Relaxed structures from a DFT study of these cases:
- 1-hexene adsorbed on methylated amorphous SiO2 (a model of SiOCH), with 2.8 Si-CH3 and 1.4 OH per nm²
- the reaction O-H* + BuCHCH2 → O-(BuCHCH2·H)* (BuCHCH2 = 1-hexene) on methylated amorphous SiO2 (a model of SiOCH), with 2.8 Si-CH3 and 1.4 OH per nm²
- the reaction BuCHCH2 → C6H12(CH3)* (in which the surface's Si-C bond parts, with what it took from the surface in brackets; BuCHCH2 = 1-hexene) on methylated amorphous SiO2 (a model of SiOCH), with 2.8 Si-CH3 and 1.4 OH per nm²

They can include metastable forms and reference structures, such as a clean host or a free molecule. Learned potentials proposed many of the starting structures, and made any amorphous part.

A slab (C10H32O56Si29), relaxed in r2SCAN+rVV10 with the first 34 atoms held:
127
Lattice="12.0481 0 0 -0.1842 12.0409 0 0 0 32.5" pbc="T T F"
H 6.495 8.504 6
H 1.397 2.37 6.221
H 5.891 4.253 6.189
H 11.44 11.547 6.236
O 0.269 11.59 6.618
O 0.771 2.226 6.933
O 8.161 3.645 7.092
H 10.634 4.226 7.212
Si 6.606 3.958 7.436
Si 6.571 8.685 7.449
Si 0.771 0.764 7.654
O 7.192 10.182 7.744
H 2.94 4.14 7.884
Si 9.444 3.98 8.027
O 5.941 2.668 8.148
O 7.549 7.546 8.092
O 5.076 8.57 8.086
O 2.237 0.405 8.21
O 6.488 5.182 8.481
O 9.145 0.083 8.704
O 11.695 0.874 8.784
O 9.067 5.368 8.81
O 3.884 10.753 8.875
O 9.703 2.679 8.951
Si 7.654 6.183 8.968
Si 7.948 10.878 9
Si 3.326 0.06 9.346
Si 10.2 1.178 9.301
Si 4.285 9.267 9.312
O 8.806 9.659 9.647
O 2.968 8.441 9.835
O 6.863 11.426 10.101
O 5.329 9.28 10.562
O 2.308 11.819 10.685
Si 3.012 4.295 9.33
O 3.006 5.889 9.472
O 4.473 1.163 9.662
Si 5.366 2.515 9.67
O 4.38 3.744 9.991
O 1.795 3.589 10.139
O 7.308 6.463 10.517
Si 2.846 7.024 10.579
O 6.534 2.63 10.811
O 10.318 1.081 10.903
Si 9.198 9.483 11.215
O 1.4 6.802 11.284
O 11.719 3.251 11.534
O 10.673 10.035 11.49
O 4.131 7.032 11.583
Si 1.289 3.31 11.654
O 9.019 7.969 11.72
Si 7.088 11.468 11.715
Si 10.462 2.323 11.932
O 9.038 3.151 11.877
Si 4.97 8.398 11.916
Si 7.573 2.413 12.041
Si 7.676 7.089 11.953
Si 2.003 0.296 12.13
O 7.927 0.847 12.062
O 8.171 10.351 12.099
O 1.964 1.93 12.211
O 0.313 11.834 12.331
O 6.408 7.961 12.517
O 1.672 4.577 12.622
Si 1.146 6.123 12.741
O 5.859 11.27 12.746
Si 11.437 10.607 12.791
O 3.982 9.249 12.867
O 8.005 5.962 13.036
O 11.687 6.133 13.346
O 0.284 9.354 13.279
O 2.732 11.617 13.261
O 10.764 1.807 13.417
O 7.062 2.757 13.541
H 9.219 3.884 13.74
O 1.927 7.16 13.736
O 10.429 11.236 13.914
Si 3.354 10.279 13.951
Si 1.135 8.47 14.338
Si 5.961 11.249 14.412
Si 10.327 0.701 14.519
H 2.83 3.51 14.518
O 9.166 4.27 14.625
Si 8.5 5.763 14.578
H 7.045 9.11 14.713
H 8.267 10.374 14.721
O 8.774 1.012 14.823
O 6.225 0.727 14.938
Si 7.381 1.866 14.912
H 4.256 2.568 14.947
Si 11.301 6.474 14.933
O 2.271 9.485 14.873
O 9.71 6.797 14.967
O 4.521 10.724 14.951
C 7.263 10.124 15.052
C 3.374 3.068 15.353
H 6.225 5.452 15.426
O 0.058 7.853 15.376
H 2.184 1.279 15.474
H 11.453 4.155 15.748
C 7.095 6.039 15.727
H 6.813 7.094 15.704
O 11.155 0.924 15.881
H 3.716 3.884 15.997
H 0.907 5.06 16.015
C 11.864 5.12 16.041
H 11.868 0.328 16.148
C 2.512 2.088 16.137
H 7.237 10.135 16.144
H 1.598 2.582 16.485
C 7.239 2.767 16.501
H 6.328 3.365 16.54
H 8.098 3.398 16.709
H 7.349 5.787 16.756
H 2.473 10.887 16.91
H 4.122 0.934 16.97
H 0.226 9.986 17.049
H 11.573 5.322 17.075
C 3.253 1.499 17.33
H 7.165 2.007 17.283
C 1.723 11.411 17.498
C 0.49 10.908 17.555
H 3.647 2.315 17.946
C 2.385 0.593 18.207
H 11.764 11.384 18.15
H 1.532 1.152 18.608
H 2.983 0.272 19.069

A slab (C10H32O56Si29), relaxed in r2SCAN+rVV10 with the first 34 atoms held:
127
Lattice="12.0481 0 0 -0.1842 12.0409 0 0 0 32.5" pbc="T T F"
H 6.495 8.504 6
H 1.397 2.37 6.221
H 5.891 4.253 6.189
H 11.44 11.547 6.236
O 0.269 11.59 6.618
O 0.771 2.226 6.933
O 8.161 3.645 7.092
H 10.634 4.226 7.212
Si 6.606 3.958 7.436
Si 6.571 8.685 7.449
Si 0.771 0.764 7.654
O 7.192 10.182 7.744
H 2.94 4.14 7.884
Si 9.444 3.98 8.027
O 5.941 2.668 8.148
O 7.549 7.546 8.092
O 5.076 8.57 8.086
O 2.237 0.405 8.21
O 6.488 5.182 8.481
O 9.145 0.083 8.704
O 11.695 0.874 8.784
O 9.067 5.368 8.81
O 3.884 10.753 8.875
O 9.703 2.679 8.951
Si 7.654 6.183 8.968
Si 7.948 10.878 9
Si 3.326 0.06 9.346
Si 10.2 1.178 9.301
Si 4.285 9.267 9.312
O 8.806 9.659 9.647
O 2.968 8.441 9.835
O 6.863 11.426 10.101
O 5.329 9.28 10.562
O 2.308 11.819 10.685
Si 3.011 4.296 9.333
O 3.004 5.891 9.471
O 4.474 1.164 9.665
Si 5.37 2.516 9.676
O 4.381 3.745 9.99
O 1.797 3.596 10.155
O 7.309 6.464 10.517
Si 2.852 7.024 10.582
O 6.529 2.636 10.833
O 10.321 1.083 10.903
Si 9.211 9.475 11.206
O 1.415 6.795 11.303
O 10.697 10.015 11.445
O 11.722 3.251 11.557
O 4.145 7.031 11.575
Si 1.294 3.313 11.671
O 9.028 7.964 11.72
Si 7.097 11.455 11.716
Si 10.468 2.314 11.944
O 9.041 3.139 11.907
Si 4.971 8.403 11.916
Si 7.676 7.098 11.951
Si 2.013 0.296 12.131
O 7.924 0.84 12.055
Si 7.572 2.403 12.062
O 8.2 10.357 12.095
O 1.966 1.928 12.218
O 0.327 11.818 12.324
O 6.421 7.992 12.503
O 1.683 4.57 12.649
Si 11.465 10.569 12.748
Si 1.158 6.117 12.761
O 5.876 11.238 12.754
O 3.965 9.242 12.863
O 7.975 5.969 13.043
O 0.314 9.315 13.22
O 2.746 11.627 13.262
O 10.787 1.765 13.417
O 11.694 6.13 13.355
O 7.08 2.72 13.58
H 5.439 5.58 13.568
H 9.19 3.904 13.743
O 1.937 7.152 13.762
O 10.455 11.173 13.881
Si 3.35 10.279 13.95
Si 1.137 8.469 14.333
Si 5.97 11.208 14.421
Si 10.339 0.63 14.483
H 3.973 5.363 14.514
C 4.956 5.837 14.512
H 4.796 6.916 14.527
O 9.144 4.287 14.629
Si 8.471 5.779 14.587
H 7.003 9.051 14.742
H 8.262 10.281 14.717
O 8.788 0.92 14.772
Si 7.415 1.798 14.929
Si 11.28 6.497 14.928
O 9.69 6.821 14.939
O 2.241 9.517 14.869
O 6.241 0.684 14.955
O 4.525 10.693 14.951
C 7.254 10.064 15.061
O 0.038 7.879 15.361
H 5.978 4.296 15.496
C 5.781 5.351 15.699
H 11.417 4.191 15.783
C 7.137 6.068 15.83
O 11.145 0.814 15.875
H 6.979 7.153 15.871
H 11.926 0.282 16.028
H 0.863 5.104 16.076
C 11.819 5.162 16.071
H 4.542 8.149 16.158
H 7.238 10.091 16.154
C 7.412 2.582 16.589
H 8.02 3.477 16.67
H 3.088 7.316 16.666
H 7.59 5.823 16.801
H 6.401 2.789 16.934
H 4.018 4.943 16.863
C 5.01 5.379 17.032
C 4.012 7.775 17.039
H 11.5 5.379 17.092
H 7.835 1.824 17.255
H 3.089 9.701 17.42
H 5.525 4.703 17.726
C 4.848 6.718 17.751
C 3.679 8.951 17.946
H 5.834 7.138 17.987
H 4.591 9.435 18.305
H 4.382 6.512 18.722
H 3.113 8.622 18.821

A slab (C10H32O56Si29), relaxed in r2SCAN+rVV10 with the first 34 atoms held:
127
Lattice="12.0481 0 0 -0.1842 12.0409 0 0 0 32.5" pbc="T T F"
H 6.495 8.504 6
H 1.397 2.37 6.221
H 5.891 4.253 6.189
H 11.44 11.547 6.236
O 0.269 11.59 6.618
O 0.771 2.226 6.933
O 8.161 3.645 7.092
H 10.634 4.226 7.212
Si 6.606 3.958 7.436
Si 6.571 8.685 7.449
Si 0.771 0.764 7.654
O 7.192 10.182 7.744
H 2.94 4.14 7.884
Si 9.444 3.98 8.027
O 5.941 2.668 8.148
O 7.549 7.546 8.092
O 5.076 8.57 8.086
O 2.237 0.405 8.21
O 6.488 5.182 8.481
O 9.145 0.083 8.704
O 11.695 0.874 8.784
O 9.067 5.368 8.81
O 3.884 10.753 8.875
O 9.703 2.679 8.951
Si 7.654 6.183 8.968
Si 7.948 10.878 9
Si 3.326 0.06 9.346
Si 10.2 1.178 9.301
Si 4.285 9.267 9.312
O 8.806 9.659 9.647
O 2.968 8.441 9.835
O 6.863 11.426 10.101
O 5.329 9.28 10.562
O 2.308 11.819 10.685
Si 3.011 4.297 9.33
O 3.004 5.89 9.476
O 4.473 1.164 9.662
Si 5.366 2.516 9.671
O 4.379 3.744 9.991
O 1.794 3.59 10.139
O 7.307 6.462 10.517
Si 2.845 7.026 10.583
O 6.53 2.633 10.816
O 10.318 1.079 10.902
Si 9.199 9.483 11.214
O 1.401 6.805 11.292
O 11.716 3.253 11.529
O 10.677 10.026 11.486
O 4.131 7.035 11.587
Si 1.285 3.312 11.653
O 9.018 7.969 11.72
Si 7.09 11.471 11.716
Si 10.461 2.324 11.927
O 9.039 3.155 11.871
Si 4.971 8.4 11.918
Si 7.576 2.416 12.042
Si 7.676 7.089 11.953
Si 2 0.295 12.128
O 7.932 0.851 12.057
O 8.173 10.354 12.099
O 1.96 1.93 12.207
O 0.31 11.833 12.323
O 6.41 7.962 12.517
O 1.666 4.576 12.624
Si 1.147 6.123 12.749
Si 11.443 10.599 12.784
O 5.863 11.283 12.751
O 3.989 9.252 12.875
O 8.006 5.962 13.036
O 0.298 9.352 13.272
O 2.727 11.612 13.257
O 10.765 1.805 13.411
O 11.69 6.134 13.358
O 7.079 2.759 13.548
H 9.228 3.892 13.73
O 1.932 7.159 13.745
H 3.574 3.389 13.864
O 10.434 11.227 13.905
Si 3.355 10.282 13.956
Si 1.142 8.473 14.342
Si 5.96 11.264 14.417
Si 10.333 0.691 14.507
O 9.185 4.277 14.616
Si 8.505 5.764 14.576
H 7.027 9.118 14.721
H 8.261 10.371 14.722
O 8.78 0.992 14.814
Si 7.399 1.864 14.916
C 3.669 3.371 14.949
Si 11.3 6.484 14.941
O 2.276 9.487 14.881
O 6.228 0.742 14.95
O 9.708 6.805 14.968
O 4.518 10.743 14.953
H 2.84 1.397 15.133
C 7.255 10.13 15.056
H 4.7 3.102 15.183
H 3.495 4.388 15.315
H 1.669 2.676 15.402
H 6.237 5.423 15.431
O 0.06 7.863 15.379
C 2.708 2.381 15.594
C 7.098 6.026 15.725
H 6.799 7.076 15.694
H 11.44 4.173 15.781
O 11.164 0.911 15.868
H 0.897 5.075 16.05
H 11.925 0.352 16.077
C 11.853 5.139 16.067
H 7.233 10.144 16.149
C 7.326 2.756 16.518
H 6.459 3.41 16.598
H 8.228 3.33 16.709
H 7.359 5.787 16.757
H 2.713 11.637 16.86
C 2.946 2.269 17.095
H 11.556 5.355 17.095
H 0.878 10.085 17.137
H 3.969 1.907 17.26
H 7.231 1.988 17.29
C 1.793 11.976 17.335
H 2.898 3.268 17.545
C 0.791 11.109 17.475
C 1.967 1.353 17.829
H 0.951 1.756 17.772
H -0.135 11.389 17.971
H 2.231 1.345 18.893

A slab (C10H32O56Si29), relaxed in r2SCAN+rVV10 with the first 34 atoms held:
127
Lattice="12.0481 0 0 -0.1842 12.0409 0 0 0 32.5" pbc="T T F"
H 6.495 8.504 6
H 1.397 2.37 6.221
H 5.891 4.253 6.189
H 11.44 11.547 6.236
O 0.269 11.59 6.618
O 0.771 2.226 6.933
O 8.161 3.645 7.092
H 10.634 4.226 7.212
Si 6.606 3.958 7.436
Si 6.571 8.685 7.449
Si 0.771 0.764 7.654
O 7.192 10.182 7.744
H 2.94 4.14 7.884
Si 9.444 3.98 8.027
O 5.941 2.668 8.148
O 7.549 7.546 8.092
O 5.076 8.57 8.086
O 2.237 0.405 8.21
O 6.488 5.182 8.481
O 9.145 0.083 8.704
O 11.695 0.874 8.784
O 9.067 5.368 8.81
O 3.884 10.753 8.875
O 9.703 2.679 8.951
Si 7.654 6.183 8.968
Si 7.948 10.878 9
Si 3.326 0.06 9.346
Si 10.2 1.178 9.301
Si 4.285 9.267 9.312
O 8.806 9.659 9.647
O 2.968 8.441 9.835
O 6.863 11.426 10.101
O 5.329 9.28 10.562
O 2.308 11.819 10.685
Si 3.017 4.294 9.331
O 3.015 5.89 9.462
O 4.473 1.163 9.662
Si 5.369 2.513 9.671
O 4.386 3.744 9.992
O 1.805 3.592 10.152
O 7.304 6.459 10.518
Si 2.853 7.02 10.574
O 6.54 2.619 10.809
O 10.329 1.092 10.904
Si 9.196 9.473 11.214
O 1.413 6.786 11.284
O 10.674 10.019 11.488
O 11.73 3.26 11.552
O 4.141 7.03 11.573
Si 1.303 3.311 11.669
O 9.012 7.959 11.722
Si 7.091 11.463 11.714
Si 10.468 2.334 11.936
O 9.039 3.153 11.882
Si 4.964 8.403 11.914
Si 7.581 2.402 12.038
Si 7.664 7.087 11.956
Si 2.005 0.288 12.133
O 7.942 0.838 12.062
O 8.17 10.344 12.098
O 1.965 1.922 12.218
O 0.315 11.822 12.335
O 6.407 7.98 12.512
O 1.701 4.569 12.643
Si 1.167 6.115 12.747
O 5.853 11.269 12.734
Si 11.432 10.596 12.789
O 3.963 9.242 12.863
O 7.958 5.966 13.056
O 11.705 6.119 13.337
O 0.27 9.348 13.301
O 2.729 11.609 13.268
O 10.765 1.811 13.424
O 7.061 2.737 13.536
O 1.939 7.165 13.735
H 9.136 3.915 13.823
H 5.071 6.208 13.909
O 10.415 11.241 13.897
Si 3.349 10.27 13.959
H 5.703 4.587 14.197
Si 1.135 8.461 14.352
Si 5.96 11.241 14.4
Si 10.309 0.699 14.51
C 5.119 5.396 14.638
Si 8.441 5.821 14.61
H 7.115 9.142 14.582
O 9.035 4.298 14.705
H 8.285 10.438 14.745
O 8.772 1.034 14.844
H 4.1 5.028 14.776
O 6.218 0.715 14.929
Si 7.36 1.863 14.919
Si 11.289 6.465 14.913
O 9.709 6.82 14.907
O 2.259 9.492 14.888
O 4.531 10.697 14.945
C 7.28 10.129 15.014
O 0.066 7.822 15.383
H 7.147 7.452 15.597
H 11.331 4.142 15.731
C 7.17 6.378 15.831
H 4.72 7.777 15.8
O 11.131 0.877 15.893
H 11.966 0.42 15.997
H 0.824 4.98 16.002
C 11.785 5.088 16.024
C 5.716 5.882 15.953
H 7.208 10.049 16.102
H 2.956 5.997 16.341
C 7.155 2.73 16.519
H 6.11 3.02 16.637
C 4.859 7.002 16.565
H 7.797 3.59 16.67
H 5.722 5.043 16.653
H 7.651 6.349 16.817
H 11.503 5.304 17.057
C 3.502 6.561 17.107
H 7.373 1.99 17.294
H 2.894 7.45 17.31
H 5.419 7.477 17.38
H 1.736 4.636 18.23
H 4.215 4.843 18.207
C 3.602 5.732 18.385
C 2.246 5.303 18.928
H 1.598 6.168 19.09
H 4.134 6.32 19.142
H 2.344 4.775 19.878

A slab (C10H32O56Si29), relaxed in r2SCAN+rVV10 with the first 34 atoms held:
127
Lattice="12.0481 0 0 -0.1842 12.0409 0 0 0 32.5" pbc="T T F"
H 6.495 8.504 6
H 1.397 2.37 6.221
H 5.891 4.253 6.189
H 11.44 11.547 6.236
O 0.269 11.59 6.618
O 0.771 2.226 6.933
O 8.161 3.645 7.092
H 10.634 4.226 7.212
Si 6.606 3.958 7.436
Si 6.571 8.685 7.449
Si 0.771 0.764 7.654
O 7.192 10.182 7.744
H 2.94 4.14 7.884
Si 9.444 3.98 8.027
O 5.941 2.668 8.148
O 7.549 7.546 8.092
O 5.076 8.57 8.086
O 2.237 0.405 8.21
O 6.488 5.182 8.481
O 9.145 0.083 8.704
O 11.695 0.874 8.784
O 9.067 5.368 8.81
O 3.884 10.753 8.875
O 9.703 2.679 8.951
Si 7.654 6.183 8.968
Si 7.948 10.878 9
Si 3.326 0.06 9.346
Si 10.2 1.178 9.301
Si 4.285 9.267 9.312
O 8.806 9.659 9.647
O 2.968 8.441 9.835
O 6.863 11.426 10.101
O 5.329 9.28 10.562
O 2.308 11.819 10.685
Si 3.009 4.296 9.331
O 2.991 5.89 9.474
O 4.472 1.165 9.663
Si 5.364 2.518 9.669
O 4.381 3.749 9.988
O 1.8 3.583 10.145
O 7.308 6.465 10.516
Si 2.844 7.025 10.583
O 6.532 2.633 10.81
O 10.321 1.085 10.903
Si 9.203 9.486 11.214
O 1.404 6.804 11.302
O 11.725 3.256 11.539
O 10.678 10.037 11.492
O 4.138 7.026 11.576
Si 1.295 3.31 11.662
O 9.02 7.972 11.72
Si 7.092 11.468 11.713
Si 10.463 2.331 11.929
O 9.037 3.156 11.872
Si 4.97 8.395 11.914
Si 7.573 2.416 12.038
Si 7.677 7.092 11.951
Si 2.01 0.293 12.134
O 7.925 0.85 12.059
O 8.178 10.356 12.098
O 1.968 1.928 12.22
O 0.321 11.831 12.343
O 6.41 7.964 12.516
O 1.684 4.575 12.631
O 5.863 11.259 12.741
Si 1.157 6.12 12.76
Si 11.438 10.606 12.798
O 3.972 9.237 12.864
O 8.005 5.964 13.033
O 0.279 9.349 13.288
O 2.748 11.609 13.254
O 10.759 1.816 13.415
O 11.701 6.119 13.374
O 7.061 2.759 13.539
H 9.222 3.889 13.751
O 1.933 7.164 13.754
O 10.429 11.24 13.918
Si 3.358 10.271 13.951
Si 1.135 8.473 14.351
Si 5.972 11.237 14.405
Si 10.328 0.708 14.515
O 9.163 4.279 14.633
Si 8.497 5.772 14.577
H 7.079 9.111 14.703
H 8.287 10.388 14.722
O 8.769 1.009 14.812
O 6.222 0.72 14.926
Si 7.376 1.861 14.905
H 2.461 3.547 14.906
O 2.265 9.499 14.883
O 4.54 10.694 14.944
Si 11.295 6.481 14.951
O 9.705 6.812 14.957
C 7.284 10.126 15.047
H 4.168 3.36 15.269
H 6.222 5.459 15.42
O 0.06 7.857 15.391
H 2.132 1.045 15.516
C 3.195 3.592 15.713
C 7.089 6.048 15.723
H 6.803 7.102 15.698
H 3.857 0.997 15.822
H 11.434 4.168 15.794
O 11.178 0.967 15.854
H 3.23 4.621 16.079
H 0.857 5.097 16.137
C 11.815 5.142 16.098
H 7.25 10.132 16.139
H 11.728 0.291 16.276
C 2.89 1.166 16.3
C 7.233 2.76 16.497
H 6.329 3.369 16.537
H 8.096 3.383 16.708
C 2.853 2.599 16.817
H 7.34 5.798 16.755
H 2.81 11.153 16.968
H 11.46 5.352 17.11
H 1.866 2.834 17.23
H 7.151 1.999 17.277
H 0.711 10.032 17.321
C 2.694 0.082 17.37
H 3.568 2.698 17.643
C 0.343 10.942 17.783
C 1.113 12.026 17.885
H 3.369 0.303 18.207
H 11.382 10.922 18.179
H 0.886 0.876 18.359

A slab (C10H32O56Si29), relaxed in r2SCAN+rVV10 with the first 34 atoms held:
127
Lattice="12.0481 0 0 -0.1842 12.0409 0 0 0 32.5" pbc="T T F"
H 6.495 8.504 6
H 1.397 2.37 6.221
H 5.891 4.253 6.189
H 11.44 11.547 6.236
O 0.269 11.59 6.618
O 0.771 2.226 6.933
O 8.161 3.645 7.092
H 10.634 4.226 7.212
Si 6.606 3.958 7.436
Si 6.571 8.685 7.449
Si 0.771 0.764 7.654
O 7.192 10.182 7.744
H 2.94 4.14 7.884
Si 9.444 3.98 8.027
O 5.941 2.668 8.148
O 7.549 7.546 8.092
O 5.076 8.57 8.086
O 2.237 0.405 8.21
O 6.488 5.182 8.481
O 9.145 0.083 8.704
O 11.695 0.874 8.784
O 9.067 5.368 8.81
O 3.884 10.753 8.875
O 9.703 2.679 8.951
Si 7.654 6.183 8.968
Si 7.948 10.878 9
Si 3.326 0.06 9.346
Si 10.2 1.178 9.301
Si 4.285 9.267 9.312
O 8.806 9.659 9.647
O 2.968 8.441 9.835
O 6.863 11.426 10.101
O 5.329 9.28 10.562
O 2.308 11.819 10.685
Si 3.015 4.295 9.332
O 3.005 5.89 9.467
O 4.472 1.164 9.662
Si 5.369 2.514 9.672
O 4.386 3.747 9.991
O 1.805 3.591 10.155
O 7.305 6.461 10.517
Si 2.85 7.022 10.579
O 6.536 2.621 10.816
O 10.326 1.088 10.904
Si 9.2 9.474 11.212
O 1.412 6.791 11.295
O 10.679 10.022 11.477
O 11.729 3.254 11.552
O 4.143 7.03 11.57
Si 1.3 3.31 11.671
O 9.019 7.961 11.72
Si 7.091 11.461 11.714
Si 10.466 2.328 11.936
O 9.039 3.15 11.882
Si 4.968 8.402 11.914
Si 7.58 2.401 12.042
Si 7.671 7.088 11.954
Si 2.009 0.29 12.134
O 7.938 0.837 12.062
O 8.176 10.346 12.096
O 1.969 1.924 12.222
O 0.318 11.827 12.332
O 6.412 7.978 12.511
O 1.686 4.57 12.648
O 5.856 11.261 12.736
Si 1.156 6.117 12.756
Si 11.441 10.595 12.778
O 3.966 9.237 12.865
O 7.978 5.961 13.044
O 11.691 6.125 13.348
O 0.285 9.347 13.278
O 2.733 11.609 13.268
O 10.764 1.804 13.423
O 7.071 2.733 13.546
H 9.151 3.905 13.827
H 4.968 6.234 13.843
O 1.929 7.159 13.752
H 5.753 4.658 13.937
O 10.423 11.228 13.891
Si 3.351 10.267 13.959
Si 1.131 8.467 14.349
Si 5.964 11.237 14.402
Si 10.313 0.684 14.504
C 5.107 5.354 14.47
H 4.127 4.883 14.582
Si 8.432 5.807 14.607
H 7.105 9.133 14.649
O 9.05 4.293 14.706
H 8.29 10.425 14.697
O 8.774 1.006 14.833
O 6.215 0.713 14.931
Si 7.37 1.848 14.923
Si 11.275 6.479 14.924
O 9.688 6.813 14.937
O 2.256 9.494 14.887
O 4.535 10.69 14.947
C 7.294 10.139 15.02
O 0.043 7.849 15.374
H 7.021 7.391 15.534
H 11.392 4.16 15.744
C 5.668 5.742 15.833
C 7.096 6.323 15.781
O 11.136 0.862 15.887
H 4.607 7.616 15.901
H 11.956 0.381 16.001
H 0.849 5.053 16.043
C 11.806 5.122 16.045
H 7.264 10.118 16.112
C 7.217 2.686 16.547
H 5.707 4.842 16.452
H 3.701 6.238 16.478
C 4.69 6.709 16.515
H 7.753 3.623 16.644
H 6.164 2.831 16.787
H 7.537 6.321 16.785
H 11.493 5.325 17.072
H 7.621 1.983 17.281
H 6.737 8.354 17.62
H 5.207 9.204 17.619
C 5.012 7.097 17.963
C 5.77 8.413 18.126
H 5.573 6.287 18.448
H 4.076 7.185 18.525
C 5.986 8.784 19.587
H 6.512 9.734 19.688
H 6.574 8.021 20.103
H 5.032 8.873 20.111

A slab (C4H20O56Si29), relaxed in r2SCAN+rVV10 with the first 34 atoms held:
109
Lattice="12.0481 0 0 -0.1842 12.0409 0 0 0 32.5" pbc="T T F"
H 6.495 8.504 6
H 1.397 2.37 6.221
H 5.891 4.253 6.189
H 11.44 11.547 6.236
O 0.269 11.59 6.618
O 0.771 2.226 6.933
O 8.161 3.645 7.092
H 10.634 4.226 7.212
Si 6.606 3.958 7.436
Si 6.571 8.685 7.449
Si 0.771 0.764 7.654
O 7.192 10.182 7.744
H 2.94 4.14 7.884
Si 9.444 3.98 8.027
O 5.941 2.668 8.148
O 7.549 7.546 8.092
O 5.076 8.57 8.086
O 2.237 0.405 8.21
O 6.488 5.182 8.481
O 9.145 0.083 8.704
O 11.695 0.874 8.784
O 9.067 5.368 8.81
O 3.884 10.753 8.875
O 9.703 2.679 8.951
Si 7.654 6.183 8.968
Si 7.948 10.878 9
Si 3.326 0.06 9.346
Si 10.2 1.178 9.301
Si 4.285 9.267 9.312
O 8.806 9.659 9.647
O 2.968 8.441 9.835
O 6.863 11.426 10.101
O 5.329 9.28 10.562
O 2.308 11.819 10.685
Si 3.014 4.297 9.332
O 3.008 5.892 9.471
O 4.473 1.164 9.663
Si 5.367 2.515 9.67
O 4.383 3.745 9.99
O 1.801 3.595 10.152
O 7.306 6.465 10.516
Si 2.849 7.024 10.582
O 6.538 2.629 10.809
O 10.325 1.085 10.903
Si 9.202 9.481 11.212
O 1.408 6.794 11.294
O 11.728 3.255 11.549
O 10.682 10.028 11.472
O 4.136 7.032 11.583
Si 1.3 3.315 11.669
O 9.019 7.969 11.72
Si 7.092 11.466 11.715
Si 10.469 2.325 11.933
O 9.044 3.15 11.877
Si 4.968 8.402 11.919
Si 7.578 2.413 12.039
Si 7.673 7.093 11.952
Si 2.008 0.295 12.131
O 7.93 0.847 12.063
O 8.181 10.355 12.097
O 1.968 1.929 12.218
O 0.318 11.831 12.334
O 6.409 7.968 12.517
O 1.689 4.575 12.643
O 5.864 11.261 12.743
Si 1.16 6.121 12.757
Si 11.44 10.599 12.776
O 3.971 9.249 12.866
O 7.999 5.964 13.034
O 0.282 9.348 13.274
O 2.737 11.621 13.264
O 10.766 1.799 13.419
O 11.701 6.126 13.361
O 7.069 2.761 13.539
H 9.214 3.891 13.736
O 1.936 7.17 13.745
O 10.42 11.228 13.889
Si 3.354 10.281 13.957
Si 1.136 8.477 14.345
Si 5.964 11.247 14.41
Si 10.311 0.685 14.503
O 9.171 4.279 14.621
Si 8.502 5.771 14.575
H 7.05 9.113 14.722
H 8.274 10.373 14.717
O 8.771 1.012 14.83
O 6.221 0.729 14.924
Si 7.374 1.866 14.909
Si 11.3 6.482 14.94
O 2.255 9.51 14.881
O 4.53 10.713 14.949
O 9.709 6.81 14.953
C 7.271 10.129 15.053
H 6.234 5.454 15.438
O 0.057 7.861 15.379
C 7.102 6.047 15.73
H 6.814 7.1 15.7
H 11.419 4.174 15.789
O 11.131 0.862 15.887
H 11.961 0.396 15.994
H 0.877 5.068 16.073
C 11.834 5.139 16.075
H 7.248 10.148 16.145
C 7.238 2.768 16.498
H 6.321 3.355 16.549
H 8.09 3.412 16.695
H 7.362 5.804 16.76
H 11.525 5.36 17.099
H 7.185 2.009 17.281
